Relaxed structures: R-3m CuAlO2(01-12) on F-43m CdTe(100)

5 cells of CuAlO2(01-12) on 4 of CdTe(100), with [20-2-1] along [001]; the film is strained by +3.0% and −0.7% in the plane and −0.4% along its normal. The learned potential PET-MAD placed the film on the substrate, for up to three pairs of terminations. DFT then relaxed up to 6 Å on each side of the interface, with the rest of the substrate held and the rest of the film rigid, and the same atoms of each slab alone.

The interface (40 Al, 28 Cd, 40 Cu, 80 O and 28 Te atoms), relaxed in r2SCAN+rVV10:
216
Lattice="4.6152 4.6152 0 -9.2304 9.2304 0 0 0 53.76" pbc="T T F"
Te -0.323 2.311 6.987
Cd 2.305 2.304 6.951
Te -4.938 6.926 6.987
Cd -2.311 6.919 6.951
Te 0.319 6.923 6.983
Te -4.296 11.539 6.983
Cd 0 0.001 8.663
Cd -4.615 4.616 8.663
Cd 0 4.618 8.667
Cd -4.615 9.233 8.667
Te -2.309 4.63 10.313
Te 2.308 4.602 10.313
Te -6.925 9.245 10.313
Te -2.307 9.217 10.313
Cd -2.308 2.308 11.938
Cd 2.308 2.308 11.938
Cd -6.923 6.923 11.938
Cd -2.308 6.923 11.938
Te 0 2.308 13.57
Te -4.615 6.923 13.57
Te 0 6.923 13.57
Te -4.615 11.538 13.57
Cd 0 0 15.202
Cd -4.615 4.615 15.202
Cd 0 4.615 15.202
Cd -4.615 9.23 15.202
Te -2.308 4.615 16.834
Te 2.308 4.615 16.834
Te -6.923 9.23 16.834
Te -2.308 9.23 16.834
Cd -2.308 2.308 18.465
Cd 2.308 2.308 18.465
Cd -6.923 6.923 18.465
Cd -2.308 6.923 18.465
Te 0 2.308 20.097
Te -4.615 6.923 20.097
Te 0 6.923 20.097
Te -4.615 11.538 20.097
Cd 0 0 21.729
Cd -4.615 4.615 21.729
Cd 0 4.615 21.729
Cd -4.615 9.23 21.729
Te 2.302 4.509 23.306
Te -2.295 4.732 23.3
Te -6.906 9.134 23.403
Te -2.326 9.252 23.37
Cd -2.321 2.32 24.714
Cd -6.971 11.466 24.998
Cd -2.276 6.984 25.055
Cd -2.331 11.457 25.131
Te -0.147 2.01 26.48
Te 0.155 7.274 26.493
Te -4.545 6.553 26.759
Te -4.701 11.772 26.77
Cd 0.087 4.644 26.989
Cd -4.993 9.148 27.211
O -0.28 4.789 29.344
O -1.207 7.555 29.426
O -7.612 8.521 29.391
O -2.141 10.317 29.361
O 0.709 2.059 29.51
Cu -5.039 6.265 29.814
Cu 2.386 2.636 29.928
Cu 1.424 5.367 29.885
Cu 0.502 8.127 29.854
Cu -5.937 9.056 29.869
Al -3.484 11.43 29.897
Al 0.245 0.358 29.959
Al -0.723 3.087 29.963
Al -1.673 5.888 29.965
Al -2.552 8.649 29.962
O -2.389 4.091 30.307
O 3.151 5.94 30.313
O -3.331 6.851 30.345
O -4.244 9.62 30.324
O -5.126 12.43 30.329
O -3.219 11.5 31.738
O -0.467 3.21 31.772
O -1.379 5.954 31.767
O -2.307 8.737 31.773
O -8.758 9.666 31.782
Al -1.088 1.446 32.223
Al -2.022 4.216 32.223
Al -2.949 6.986 32.22
Cu -6.147 7.435 32.243
Cu -0.615 9.304 32.245
Al -3.856 9.761 32.216
Al -4.766 12.528 32.215
Cu 1.231 3.765 32.257
Cu 0.307 6.526 32.253
Cu -7.075 10.238 32.275
O 2.92 4.324 32.731
O -3.545 5.243 32.734
O 1.993 7.089 32.73
O -4.472 8.019 32.735
O -5.383 10.79 32.729
O -0.647 1.598 34.058
O -1.57 4.363 34.058
O -2.493 7.133 34.054
O -3.415 9.905 34.055
O -4.336 12.671 34.055
Cu 1.047 2.16 34.572
Al -2.185 2.623 34.573
Al 3.353 4.469 34.573
Cu 0.124 4.929 34.572
Al -3.108 5.392 34.573
Cu -0.799 7.699 34.572
Al -4.031 8.161 34.573
Cu -7.261 8.622 34.572
Cu -1.722 10.468 34.572
Al -4.954 10.93 34.573
O 2.731 2.732 35.094
O 1.808 5.502 35.094
O -4.653 6.425 35.094
O 0.885 8.271 35.094
O -5.576 9.194 35.094
O -1.744 2.762 36.401
O 3.794 4.609 36.401
O -2.667 5.532 36.401
O -3.59 8.301 36.401
O -4.513 11.07 36.401
Cu -0.058 3.33 36.92
Al -3.29 3.793 36.921
Al 2.249 5.639 36.921
Cu -0.981 6.099 36.92
Al -4.213 6.562 36.921
Cu -1.904 8.869 36.92
Al -5.136 9.331 36.921
Cu -8.366 9.792 36.92
Cu -2.827 11.638 36.92
Al -6.059 12.1 36.921
O 1.626 3.903 37.443
O 0.703 6.672 37.443
O -5.758 7.595 37.443
O -0.22 9.441 37.443
O -6.681 10.364 37.443
O -2.849 3.933 38.749
O 2.689 5.779 38.749
O -3.772 6.702 38.749
O -4.695 9.471 38.749
O -5.618 12.24 38.749
Cu -0.24 1.731 39.269
Al 2.067 4.04 39.27
Cu -1.163 4.5 39.269
Al -4.394 4.963 39.27
Al 1.144 6.809 39.27
Cu -2.086 7.27 39.269
Al -5.317 7.732 39.27
Cu -3.009 10.039 39.269
Al -6.241 10.501 39.27
Cu -3.932 12.808 39.269
O 1.444 2.304 39.791
O 0.521 5.073 39.791
O -5.94 5.996 39.791
O -0.402 7.842 39.791
O -6.863 8.765 39.791
O 2.507 4.18 41.098
O -3.954 5.103 41.098
O 1.585 6.949 41.098
O -4.877 7.872 41.098
O -5.8 10.641 41.098
Al 1.885 2.441 41.618
Cu -1.345 2.901 41.617
Cu 4.194 4.748 41.617
Al 0.962 5.21 41.618
Cu -2.268 5.671 41.617
Al -5.499 6.133 41.618
Al 0.039 7.979 41.618
Cu -3.191 8.44 41.617
Al -6.422 8.902 41.618
Cu -4.114 11.209 41.617
O 0.347 3.468 42.132
O -0.576 6.237 42.132
O -7.037 7.16 42.132
O -1.499 9.006 42.132
O -7.96 9.929 42.132
O 2.317 2.584 43.458
O 1.393 5.353 43.458
O -5.068 6.277 43.458
O 0.47 8.123 43.458
O -5.991 9.046 43.458
Cu -2.461 4.066 43.938
Cu 3.077 5.912 43.938
Cu -3.384 6.836 43.938
Cu -4.307 9.605 43.938
Cu -5.23 12.374 43.938
Al 0.786 3.614 43.975
Al -0.137 6.383 43.975
Al -6.598 7.306 43.975
Al -1.06 9.152 43.975
Al -7.521 10.075 43.975
O 0.151 1.863 44.42
O -0.772 4.632 44.42
O -1.695 7.401 44.42
O -8.156 8.324 44.42
O -2.618 10.171 44.42
O 1.155 3.736 45.878
O 0.232 6.505 45.878
O -6.229 7.428 45.878
O -0.691 9.274 45.878
O -7.152 10.197 45.878
Al 0.384 1.943 46.243
Al -0.539 4.712 46.243
Al -1.462 7.481 46.243
Al -7.923 8.405 46.243
Al -2.385 10.251 46.243
Cu 2.88 4.308 46.307
Cu -3.581 5.231 46.307
Cu 1.957 7.077 46.307
Cu -4.505 8 46.307
Cu -5.428 10.77 46.307
O -0.048 0.26 46.81
O -0.972 3.029 46.81
O -1.895 5.798 46.81
O -2.818 8.567 46.81
O -3.741 11.336 46.81

The strained slab of R-3m CuAlO2(01-12) alone (40 Al, 40 Cu and 80 O atoms), relaxed in r2SCAN+rVV10:
160
Lattice="4.6152 4.6152 0 -9.2304 9.2304 0 0 0 30.72" pbc="T T F"
O 0.656 2.028 6.65
O -0.267 4.797 6.65
O -1.19 7.566 6.65
O -7.652 8.489 6.65
O -2.113 10.335 6.65
Al 0.225 0.346 7.219
Cu 2.34 2.589 7.167
Al -0.698 3.115 7.22
Cu 1.417 5.359 7.167
Al -1.621 5.885 7.219
Cu -5.044 6.282 7.167
Cu 0.494 8.128 7.167
Al -2.544 8.654 7.219
Cu -5.967 9.051 7.167
Al -3.467 11.422 7.219
O -2.394 4.089 7.579
O 3.144 5.935 7.579
O -3.317 6.858 7.58
O -4.24 9.627 7.58
O -5.163 12.396 7.58
O -0.463 3.194 9.033
O -1.386 5.963 9.032
O -2.309 8.732 9.032
O -8.771 9.655 9.033
O -3.232 11.501 9.032
Al -1.1 1.444 9.479
Cu 1.226 3.757 9.522
Al -2.023 4.213 9.479
Cu 0.303 6.526 9.522
Al -2.946 6.982 9.479
Cu -6.159 7.449 9.522
Cu -0.62 9.295 9.522
Al -3.869 9.751 9.479
Cu -7.082 10.218 9.522
Al -4.792 12.52 9.479
O 2.912 4.32 9.995
O -3.55 5.243 9.995
O 1.989 7.089 9.995
O -4.473 8.012 9.995
O -5.396 10.781 9.995
O -0.654 1.592 11.318
O -1.577 4.361 11.318
O -2.5 7.13 11.318
O -3.423 9.899 11.318
O -4.346 12.669 11.318
Cu 1.039 2.156 11.835
Al -2.193 2.619 11.836
Al 3.345 4.465 11.836
Cu 0.116 4.926 11.835
Al -3.116 5.388 11.836
Cu -0.807 7.695 11.835
Al -4.039 8.157 11.836
Cu -7.269 8.618 11.835
Cu -1.73 10.464 11.835
Al -4.962 10.927 11.836
O 2.723 2.729 12.358
O 1.8 5.498 12.358
O -4.661 6.421 12.358
O 0.877 8.267 12.358
O -5.584 9.19 12.358
O -1.752 2.759 13.665
O 3.786 4.605 13.665
O -2.675 5.528 13.665
O -3.598 8.297 13.665
O -4.521 11.066 13.665
Cu -0.066 3.327 14.184
Al -3.298 3.789 14.185
Al 2.241 5.635 14.185
Cu -0.989 6.096 14.184
Al -4.221 6.559 14.185
Cu -1.912 8.865 14.184
Al -5.144 9.328 14.185
Cu -8.373 9.788 14.184
Cu -2.835 11.634 14.184
Al -6.067 12.097 14.185
O 1.618 3.899 14.706
O 0.695 6.668 14.706
O -5.766 7.591 14.706
O -0.228 9.437 14.706
O -6.689 10.36 14.706
O -2.857 3.929 16.013
O 2.681 5.775 16.013
O -3.78 6.698 16.013
O -4.703 9.467 16.013
O -5.626 12.236 16.013
Cu -0.248 1.728 16.532
Al 2.059 4.036 16.533
Cu -1.171 4.497 16.532
Al -4.402 4.959 16.533
Al 1.136 6.806 16.533
Cu -2.094 7.266 16.532
Al -5.325 7.729 16.533
Cu -3.017 10.035 16.532
Al -6.248 10.498 16.533
Cu -3.94 12.804 16.532
O 1.437 2.3 17.055
O 0.514 5.069 17.055
O -5.948 5.992 17.055
O -0.41 7.838 17.055
O -6.871 8.761 17.055
O 2.5 4.176 18.362
O -3.962 5.099 18.362
O 1.577 6.945 18.362
O -4.885 7.868 18.362
O -5.808 10.637 18.362
Al 1.877 2.437 18.882
Cu -1.353 2.898 18.881
Cu 4.186 4.744 18.881
Al 0.954 5.207 18.882
Cu -2.276 5.667 18.881
Al -5.507 6.13 18.882
Al 0.031 7.976 18.882
Cu -3.199 8.436 18.881
Al -6.43 8.899 18.882
Cu -4.122 11.205 18.881
O 0.339 3.464 19.396
O -0.584 6.233 19.396
O -7.045 7.156 19.396
O -1.507 9.002 19.396
O -7.968 9.925 19.396
O 2.309 2.581 20.722
O 1.385 5.35 20.722
O -5.076 6.273 20.722
O 0.462 8.119 20.722
O -5.999 9.042 20.722
Al 0.778 3.61 21.239
Cu -2.469 4.063 21.202
Cu 3.07 5.909 21.202
Al -0.145 6.379 21.239
Cu -3.392 6.832 21.202
Al -6.606 7.302 21.239
Al -1.068 9.149 21.239
Cu -4.315 9.601 21.202
Al -7.529 10.072 21.239
Cu -5.238 12.37 21.202
O 0.143 1.859 21.684
O -0.78 4.628 21.684
O -1.703 7.398 21.684
O -8.164 8.321 21.684
O -2.626 10.167 21.684
O 1.147 3.732 23.142
O 0.224 6.502 23.142
O -6.237 7.425 23.142
O -0.699 9.271 23.142
O -7.16 10.194 23.142
Al 0.376 1.94 23.507
Al -0.547 4.709 23.507
Al -1.47 7.478 23.507
Al -7.931 8.401 23.507
Al -2.393 10.247 23.507
Cu 2.872 4.305 23.57
Cu -3.589 5.228 23.57
Cu 1.949 7.074 23.57
Cu -4.512 7.997 23.57
Cu -5.435 10.766 23.57
O -0.056 0.256 24.073
O -0.979 3.025 24.073
O -1.902 5.794 24.073
O -2.826 8.563 24.073
O -3.749 11.332 24.073

The interface (40 Al, 28 Cd, 40 Cu, 80 O and 28 Te atoms), relaxed in r2SCAN+rVV10:
216
Lattice="4.6152 4.6152 0 -9.2304 9.2304 0 0 0 56" pbc="T T F"
Te -0.024 2.299 6.692
Te -4.64 6.915 6.692
Cd 0.002 0.595 8.763
Cd 0.013 4.02 8.753
Cd -4.614 5.21 8.763
Cd -4.602 8.635 8.753
Te -2.304 4.622 10.277
Te 2.309 4.622 10.288
Te -6.919 9.237 10.277
Te -2.306 9.238 10.288
Cd -2.283 6.926 11.932
Cd 2.286 6.935 11.934
Cd -6.899 11.541 11.932
Cd -2.329 11.551 11.934
Te 0 2.308 13.554
Te -4.615 6.923 13.554
Te 0 6.923 13.554
Te -4.615 11.538 13.554
Cd 0 0 15.186
Cd -4.615 4.615 15.186
Cd 0 4.615 15.186
Cd -4.615 9.23 15.186
Te -2.308 4.615 16.818
Te 2.308 4.615 16.818
Te -6.923 9.23 16.818
Te -2.308 9.23 16.818
Cd -2.308 2.308 18.45
Cd 2.308 2.308 18.45
Cd -6.923 6.923 18.45
Cd -2.308 6.923 18.45
Te 0 2.308 20.081
Te -4.615 6.923 20.081
Te 0 6.923 20.081
Te -4.615 11.538 20.081
Cd 0 0 21.713
Cd -4.615 4.615 21.713
Cd 0 4.615 21.713
Cd -4.615 9.23 21.713
Te -2.308 4.615 23.345
Te 2.308 4.615 23.345
Te -6.923 9.23 23.345
Te -2.308 9.23 23.345
Cd 2.289 2.312 24.941
Cd 2.312 6.916 24.943
Cd -2.294 6.952 24.992
Cd -2.355 11.508 24.995
Te -4.635 6.961 26.55
Te 0.073 7.003 26.61
Te -4.719 11.448 26.633
Te -0.005 2.3 26.658
Cd -0.536 4.638 28.086
Cd -8.722 9.213 28.106
Cd -4.059 4.683 28.158
Cd -5.274 9.194 28.254
Te -7.116 8.031 29.93
Te -2.228 5.567 29.951
O 1.255 1.793 31.879
O -1.51 2.661 31.863
O 0.33 8.217 31.877
O -2.412 9.164 31.876
O -5.153 10.1 31.884
Cu -0.942 4.379 32.35
Cu 1.806 3.47 32.399
Cu -3.72 5.315 32.382
Al -1.346 7.785 32.445
Al -6.88 9.618 32.358
Cu -1.816 10.851 32.375
Cu -4.624 11.788 32.389
Al -0.414 1.34 32.467
Al 1.426 6.87 32.462
Al -4.088 8.742 32.478
O 2.393 5.18 32.836
O -0.356 6.1 32.846
O -8.7 8.896 32.842
O -3.132 7.047 32.852
O -5.848 7.95 32.859
O -6.789 9.905 34.216
O -0.34 1.604 34.274
O 1.521 7.138 34.269
O -1.246 8.061 34.263
O -4.003 8.997 34.287
Al 2.534 5.569 34.724
Al -0.232 6.499 34.721
Al -2.998 7.428 34.729
Al -5.767 8.362 34.716
Al -8.532 9.278 34.711
Cu -0.677 9.752 34.747
Cu -6.226 11.59 34.733
Cu 0.221 3.295 34.756
Cu -2.531 4.211 34.758
Cu -3.448 10.682 34.773
O 3.566 4.045 35.239
O 0.796 4.974 35.242
O -1.972 5.897 35.24
O -4.737 6.822 35.242
O -7.505 7.752 35.236
O 2.686 6.029 36.559
O -0.083 6.954 36.558
O -2.848 7.876 36.563
O -5.621 8.802 36.556
O -8.388 9.724 36.553
Cu 1.405 2.184 37.075
Cu -1.364 3.107 37.075
Al 3.714 4.491 37.076
Al 0.945 5.414 37.076
Al -1.824 6.337 37.076
Al -4.593 7.26 37.076
Al -7.362 8.183 37.076
Cu 0.482 8.646 37.075
Cu -2.287 9.569 37.075
Cu -5.056 10.492 37.075
O 1.978 3.869 37.597
O -0.792 4.792 37.597
O -3.561 5.715 37.597
O -6.33 6.638 37.597
O -4.484 12.176 37.597
O 3.854 4.932 38.904
O 1.085 5.855 38.904
O -1.685 6.778 38.904
O -4.454 7.701 38.904
O -7.223 8.624 38.904
Cu -0.194 2.003 39.423
Al 2.115 4.309 39.424
Al -0.654 5.232 39.424
Al -3.423 6.155 39.424
Al -6.192 7.079 39.424
Cu 1.652 7.541 39.423
Cu -1.117 8.464 39.423
Cu -3.886 9.387 39.423
Cu -6.655 10.31 39.423
Al -4.346 12.617 39.424
O 0.379 3.687 39.946
O -2.391 4.61 39.946
O -5.16 5.533 39.946
O -3.313 11.071 39.946
O -6.083 11.994 39.946
O 2.255 4.75 41.252
O -0.514 5.673 41.252
O -3.284 6.596 41.252
O -6.053 7.519 41.252
O -4.207 13.057 41.252
Cu -1.792 1.821 41.772
Al 0.516 4.128 41.773
Al -2.253 5.051 41.773
Al -5.022 5.974 41.773
Cu 0.054 7.359 41.772
Cu -2.716 8.282 41.772
Cu -5.485 9.205 41.772
Cu -8.254 10.128 41.772
Al -3.176 11.512 41.773
Al -5.945 12.435 41.773
O 1.549 2.582 42.294
O -1.22 3.505 42.294
O -3.99 4.428 42.294
O -2.143 9.967 42.294
O -4.913 10.89 42.294
O 3.425 3.645 43.601
O 0.656 4.568 43.601
O -2.113 5.491 43.601
O -4.882 6.414 43.601
O -3.036 11.953 43.601
Cu -0.622 0.716 44.12
Al 1.686 3.023 44.121
Al -1.083 3.946 44.121
Al -3.852 4.869 44.121
Cu 1.224 6.254 44.12
Cu -1.545 7.177 44.12
Cu -4.315 8.101 44.12
Cu -7.084 9.024 44.12
Al -2.006 10.407 44.121
Al -4.775 11.33 44.121
O -0.056 2.408 44.635
O -2.825 3.331 44.635
O -0.979 8.869 44.635
O -3.748 9.792 44.635
O -6.518 10.716 44.635
O 1.829 3.454 45.961
O -0.94 4.377 45.961
O -3.709 5.3 45.961
O -1.863 10.838 45.961
O -4.632 11.762 45.961
Cu 2.389 5.138 46.441
Cu -0.381 6.061 46.441
Cu -3.15 6.984 46.441
Cu -5.919 7.907 46.441
Cu -8.688 8.83 46.441
Al 0.09 2.847 46.478
Al -2.679 3.77 46.478
Al -0.833 9.308 46.478
Al -3.602 10.231 46.478
Al -6.371 11.154 46.478
O 1.108 1.289 46.923
O -1.661 2.212 46.923
O 0.185 7.75 46.923
O -2.584 8.673 46.923
O -5.353 9.597 46.923
O 0.212 3.216 48.381
O -2.557 4.139 48.381
O -0.711 9.677 48.381
O -3.48 10.6 48.381
O -6.249 11.523 48.381
Al 1.188 1.522 48.746
Al -1.581 2.445 48.746
Al 0.265 7.983 48.746
Al -2.504 8.906 48.746
Al -5.273 9.829 48.746
Cu 3.553 4.018 48.81
Cu 0.784 4.941 48.81
Cu -1.985 5.864 48.81
Cu -4.754 6.787 48.81
Cu -7.523 7.71 48.81
O -0.495 1.089 49.313
O 1.351 6.628 49.313
O -1.418 7.551 49.313
O -4.187 8.474 49.313
O -6.957 9.397 49.313
